Relaxed crystal structures

Pt3Ga (Pm-3m), relaxed in r2SCAN:
{"group": "Pm-3m", "cell": {"a": 3.908}, "sites": [["Pt", "3c", 0, 0.5, 0.5], ["Ga", "1a", 0, 0, 0]]}

NdPt3 (Pm-3m), relaxed in r2SCAN:
{"group": "Pm-3m", "cell": {"a": 4.175}, "sites": [["Nd", "1a", 0, 0, 0], ["Pt", "3c", 0, 0.5, 0.5]]}
